Relaxed structures: I-42m Cu2CdSiTe4(001) on Pnma Sb2Se3(100)

4 cells of Cu2CdSiTe4(001) on 3 of Sb2Se3(100), with [100] along [001]; the film is strained by −2.2% and −4.9% in the plane and +4.7% along its normal. The learned potential PET-MAD placed the film on the substrate, for up to three pairs of terminations. DFT then relaxed up to 6 Å on each side of the interface, with the rest of the substrate held and the rest of the film rigid, and the same atoms of each slab alone.

The interface (16 Cd, 32 Cu, 48 Sb, 72 Se, 16 Si and 64 Te atoms), relaxed in r2SCAN+rVV10:
248
Lattice="0 11.6356 0 -11.9745 0 0 0 0 61.44" pbc="T T F"
Se -10.981 2.22 6.934
Se -6.989 2.22 6.934
Se -2.998 2.22 6.934
Sb -8.989 0.526 7.806
Sb -4.997 0.526 7.806
Sb -1.006 0.526 7.806
Se -8.986 5.281 7.751
Se -4.995 5.281 7.751
Se -1.004 5.281 7.751
Se -10.977 10.084 8.93
Se -6.986 10.084 8.93
Se -2.994 10.084 8.93
Sb -10.982 4.043 8.995
Sb -6.991 4.043 8.995
Sb -2.999 4.043 8.995
Sb -8.986 7.879 9.912
Sb -4.995 7.879 9.912
Sb -1.004 7.879 9.912
Se -8.983 1.492 10.184
Se -4.991 1.492 10.184
Se -1 1.492 10.184
Se -10.981 6.416 11.015
Se -6.989 6.416 11.015
Se -2.998 6.416 11.015
Sb -10.982 11.212 11.258
Sb -6.99 11.212 11.258
Sb -2.999 11.212 11.258
Se -8.981 9.385 12.083
Se -4.989 9.385 12.083
Se -0.998 9.385 12.083
Se -10.977 3.567 13.038
Se -6.985 3.567 13.038
Se -2.994 3.567 13.038
Sb -8.981 5.378 13.817
Sb -4.989 5.378 13.817
Sb -0.998 5.378 13.817
Se -8.981 0.633 14.029
Se -4.989 0.633 14.029
Se -0.998 0.633 14.029
Se -10.977 7.304 14.919
Se -6.985 7.304 14.919
Se -2.994 7.304 14.919
Sb -10.977 1.996 15.199
Sb -6.985 1.996 15.199
Sb -2.994 1.996 15.199
Sb -8.981 9.64 15.918
Sb -4.989 9.64 15.918
Sb -0.998 9.64 15.918
Se -8.981 4.331 16.199
Se -4.989 4.331 16.199
Se -0.998 4.331 16.199
Se -10.977 11.002 17.088
Se -6.985 11.002 17.088
Se -2.994 11.002 17.088
Sb -10.977 6.258 17.3
Sb -6.985 6.258 17.3
Sb -2.994 6.258 17.3
Se -8.981 8.068 18.08
Se -4.989 8.068 18.08
Se -0.998 8.068 18.08
Se -10.977 2.251 19.034
Se -6.985 2.251 19.034
Se -2.994 2.251 19.034
Sb -8.981 0.44 19.814
Sb -4.989 0.44 19.814
Sb -0.998 0.44 19.814
Se -8.981 5.184 20.026
Se -4.989 5.184 20.026
Se -0.998 5.184 20.026
Se -10.977 10.149 20.915
Se -6.985 10.149 20.915
Se -2.994 10.149 20.915
Sb -10.977 3.822 21.196
Sb -6.985 3.822 21.196
Sb -2.994 3.822 21.196
Sb -8.981 7.814 21.915
Sb -4.989 7.814 21.915
Sb -0.998 7.814 21.915
Se -8.981 1.487 22.195
Se -4.989 1.487 22.195
Se -0.998 1.487 22.195
Se -10.977 6.451 23.085
Se -6.985 6.451 23.085
Se -2.994 6.451 23.085
Sb -10.977 11.196 23.297
Sb -6.985 11.196 23.297
Sb -2.994 11.196 23.297
Se -8.981 9.385 24.076
Se -4.989 9.385 24.076
Se -0.998 9.385 24.076
Se -6.925 3.588 24.931
Se -11.001 3.577 24.994
Se -2.905 3.581 25.041
Sb -8.941 5.422 25.8
Sb -4.954 5.448 25.818
Sb -0.936 5.473 25.832
Se -8.966 0.696 25.976
Se -4.905 0.624 26.107
Se -0.992 0.619 26.085
Se -10.89 7.29 26.904
Se -6.951 7.266 26.879
Se -2.982 7.282 26.941
Sb -6.942 2.136 27.11
Sb -10.862 2.128 27.181
Sb -3.053 2.159 27.217
Sb -8.931 9.913 27.826
Sb -0.919 10.108 27.765
Se -8.928 4.209 28.103
Se -5 4.223 28.127
Sb -4.924 9.766 28.12
Se -0.911 4.361 28.205
Se -10.91 11.078 29.165
Se -7.008 11.195 29.231
Sb -2.937 6.158 29.29
Sb -10.911 6.3 29.32
Sb -7.036 6.403 29.366
Se -2.81 11.002 29.417
Se -8.911 8.246 29.95
Se -4.987 7.978 30.088
Se -0.956 7.767 30.212
Cu -7.564 11.139 31.558
Cu -1.978 10.984 31.725
Cu -1.227 6.054 31.947
Cu -7.579 5.555 32.296
Te -9.353 0.998 32.486
Te -11.874 4.032 32.577
Te -5.751 3.996 32.566
Te -11.909 9.861 32.625
Te -3.493 1.082 32.687
Te -9.514 6.922 32.806
Te -5.838 9.815 32.782
Te -3.376 6.904 32.893
Cd -7.629 2.502 34.1
Cd -1.631 2.518 34.188
Cd -7.609 8.352 34.334
Si -10.619 11.296 34.277
Si -10.665 5.335 34.398
Si -4.606 5.367 34.416
Cd -1.561 8.439 34.375
Si -4.679 11.306 34.418
Te -0.055 0.98 35.928
Te -9.192 3.998 35.941
Te -6.11 1.03 35.977
Te -3.206 4.004 35.993
Te -6.035 6.735 35.997
Te -0.045 6.742 36.009
Te -9.272 9.916 35.952
Te -3.277 9.923 36.011
Cu -10.639 2.51 37.417
Cu -4.652 2.51 37.417
Cu -7.646 5.418 37.397
Cu -1.659 5.418 37.397
Cu -10.639 8.328 37.417
Cu -4.652 8.328 37.417
Cu -7.646 11.236 37.397
Cu -1.659 11.236 37.397
Te -9.025 1.164 38.845
Te -3.038 1.164 38.845
Te -6.265 3.857 38.845
Te -0.278 3.857 38.845
Te -9.025 6.982 38.845
Te -3.038 6.982 38.845
Te -6.265 9.675 38.845
Te -0.278 9.675 38.845
Si -7.645 2.511 40.494
Si -1.658 2.511 40.494
Cd -10.639 5.421 40.492
Cd -4.652 5.421 40.492
Si -7.645 8.329 40.494
Si -1.658 8.329 40.494
Cd -10.639 11.239 40.492
Cd -4.652 11.239 40.492
Te -6.265 1.162 42.142
Te -0.278 1.162 42.142
Te -9.027 3.857 42.141
Te -3.039 3.857 42.141
Te -6.265 6.98 42.142
Te -0.278 6.98 42.142
Te -9.027 9.675 42.141
Te -3.039 9.675 42.141
Cu -10.639 2.51 43.57
Cu -4.652 2.51 43.57
Cu -7.646 5.419 43.59
Cu -1.658 5.419 43.59
Cu -10.639 8.327 43.57
Cu -4.652 8.327 43.57
Cu -7.646 11.236 43.59
Cu -1.658 11.236 43.59
Te -9.259 0.948 45.018
Te -3.272 0.948 45.018
Te -6.031 4.073 45.018
Te -0.044 4.073 45.018
Te -9.259 6.766 45.018
Te -3.272 6.766 45.018
Te -6.031 9.891 45.018
Te -0.044 9.891 45.018
Cd -7.645 2.512 46.665
Cd -1.658 2.512 46.665
Si -10.639 5.42 46.667
Si -4.652 5.42 46.667
Cd -7.645 8.33 46.665
Cd -1.658 8.33 46.665
Si -10.639 11.238 46.667
Si -4.652 11.238 46.667
Te -6.033 0.948 48.314
Te -0.046 0.948 48.314
Te -9.259 4.071 48.314
Te -3.272 4.071 48.314
Te -6.033 6.766 48.314
Te -0.046 6.766 48.314
Te -9.259 9.889 48.314
Te -3.272 9.889 48.314
Cu -7.646 5.418 49.742
Cu -1.659 5.418 49.742
Cu -7.646 11.236 49.742
Cu -1.659 11.236 49.742
Cu -10.639 2.51 49.762
Cu -4.652 2.51 49.762
Cu -10.639 8.328 49.762
Cu -4.652 8.328 49.762
Te -9.057 1.156 51.188
Te -3.07 1.156 51.188
Te -6.238 3.864 51.184
Te -0.251 3.864 51.184
Te -9.057 6.973 51.188
Te -3.07 6.973 51.188
Te -6.238 9.682 51.184
Te -0.251 9.682 51.184
Si -7.646 2.512 52.797
Si -1.659 2.512 52.797
Si -7.646 8.33 52.797
Si -1.659 8.33 52.797
Cd -10.642 5.415 52.929
Cd -4.655 5.415 52.929
Cd -10.642 11.233 52.929
Cd -4.655 11.233 52.929
Te -6.51 1.026 54.498
Te -0.523 1.026 54.498
Cu -10.646 2.548 54.486
Cu -4.659 2.548 54.486
Te -8.754 4.019 54.495
Te -2.767 4.019 54.495
Te -6.51 6.844 54.498
Te -0.523 6.844 54.498
Cu -10.646 8.366 54.486
Cu -4.659 8.366 54.486
Te -8.754 9.836 54.495
Te -2.767 9.836 54.495

The strained slab of I-42m Cu2CdSiTe4(001) alone (16 Cd, 32 Cu, 16 Si and 64 Te atoms), relaxed in r2SCAN+rVV10:
128
Lattice="0 11.6356 0 -11.9745 0 0 0 0 35.84" pbc="T T F"
Te -9.496 1.095 6.995
Te -3.509 1.097 6.995
Te -11.763 3.913 6.993
Te -5.776 3.911 6.993
Cu -7.638 5.409 7.005
Cu -1.651 5.412 7.005
Te -9.496 6.913 6.995
Te -3.509 6.915 6.996
Te -11.763 9.731 6.993
Te -5.776 9.729 6.994
Cu -7.638 11.227 7.005
Cu -1.65 11.23 7.005
Cd -7.636 2.505 8.588
Cd -1.648 2.507 8.588
Cd -7.636 8.323 8.588
Cd -1.649 8.325 8.588
Si -10.631 5.413 8.707
Si -4.644 5.413 8.706
Si -10.631 11.231 8.707
Si -4.643 11.231 8.706
Te -6.054 0.947 10.319
Te -0.068 0.948 10.319
Te -9.222 4.058 10.319
Te -3.235 4.059 10.319
Te -6.054 6.765 10.319
Te -0.068 6.766 10.319
Te -9.222 9.876 10.319
Te -3.235 9.877 10.319
Cu -7.639 5.412 11.739
Cu -1.651 5.412 11.739
Cu -7.639 11.229 11.739
Cu -1.651 11.229 11.739
Cu -10.632 2.503 11.758
Cu -4.645 2.503 11.758
Cu -10.632 8.321 11.758
Cu -4.645 8.321 11.758
Te -9.018 1.157 13.187
Te -3.031 1.157 13.187
Te -6.258 3.85 13.187
Te -0.271 3.85 13.187
Te -9.018 6.975 13.187
Te -3.031 6.975 13.187
Te -6.258 9.668 13.187
Te -0.271 9.668 13.187
Si -7.638 2.505 14.835
Si -1.651 2.505 14.835
Cd -10.632 5.414 14.834
Cd -4.644 5.414 14.834
Si -7.638 8.322 14.835
Si -1.651 8.322 14.835
Cd -10.632 11.232 14.834
Cd -4.644 11.232 14.834
Te -6.258 1.156 16.483
Te -0.271 1.156 16.483
Te -9.019 3.85 16.482
Te -3.032 3.85 16.482
Te -6.258 6.973 16.483
Te -0.271 6.973 16.483
Te -9.019 9.668 16.482
Te -3.032 9.668 16.482
Cu -10.632 2.503 17.911
Cu -4.645 2.503 17.911
Cu -7.638 5.412 17.931
Cu -1.651 5.412 17.931
Cu -10.632 8.321 17.911
Cu -4.645 8.321 17.911
Cu -7.638 11.23 17.931
Cu -1.651 11.23 17.931
Te -9.252 0.941 19.359
Te -3.264 0.941 19.359
Te -6.024 4.066 19.359
Te -0.037 4.066 19.359
Te -9.252 6.759 19.359
Te -3.264 6.759 19.359
Te -6.024 9.884 19.359
Te -0.037 9.884 19.359
Cd -7.638 2.505 21.006
Cd -1.651 2.505 21.006
Si -10.632 5.413 21.008
Si -4.644 5.413 21.008
Cd -7.638 8.323 21.006
Cd -1.651 8.323 21.006
Si -10.632 11.231 21.008
Si -4.644 11.231 21.008
Te -6.026 0.941 22.655
Te -0.038 0.941 22.655
Te -9.252 4.064 22.656
Te -3.265 4.064 22.656
Te -6.026 6.759 22.655
Te -0.038 6.759 22.655
Te -9.252 9.882 22.656
Te -3.265 9.882 22.656
Cu -10.632 2.503 24.104
Cu -4.645 2.503 24.104
Cu -7.639 5.412 24.084
Cu -1.651 5.412 24.084
Cu -10.632 8.321 24.104
Cu -4.645 8.321 24.104
Cu -7.639 11.229 24.084
Cu -1.651 11.229 24.084
Te -9.05 1.149 25.53
Te -3.063 1.149 25.53
Te -6.231 3.857 25.525
Te -0.243 3.857 25.525
Te -9.05 6.967 25.53
Te -3.063 6.967 25.53
Te -6.231 9.675 25.525
Te -0.243 9.675 25.525
Si -7.639 2.505 27.139
Si -1.652 2.505 27.139
Si -7.639 8.323 27.139
Si -1.652 8.323 27.139
Cd -10.635 5.408 27.271
Cd -4.648 5.408 27.271
Cd -10.635 11.226 27.271
Cd -4.648 11.226 27.271
Te -6.503 1.019 28.839
Te -0.515 1.019 28.839
Cu -10.639 2.541 28.827
Cu -4.651 2.541 28.827
Te -8.747 4.012 28.837
Te -2.76 4.012 28.837
Te -6.503 6.837 28.839
Te -0.515 6.837 28.839
Cu -10.639 8.359 28.827
Cu -4.651 8.359 28.827
Te -8.747 9.829 28.837
Te -2.76 9.829 28.837
